Relaxed crystal structures

SrCeSi4 (I-4m2), relaxed in r2SCAN:
{"group": "I-4m2", "cell": {"a": 4.386, "c": 13.599}, "sites": [["Sr", "2a", 0, 0, 0], ["Ce", "2c", 0, 0.5, 0.25], ["Si", "4e", 0, 0, 0.4128], ["Si", "4f", 0, 0.5, 0.6666]]}
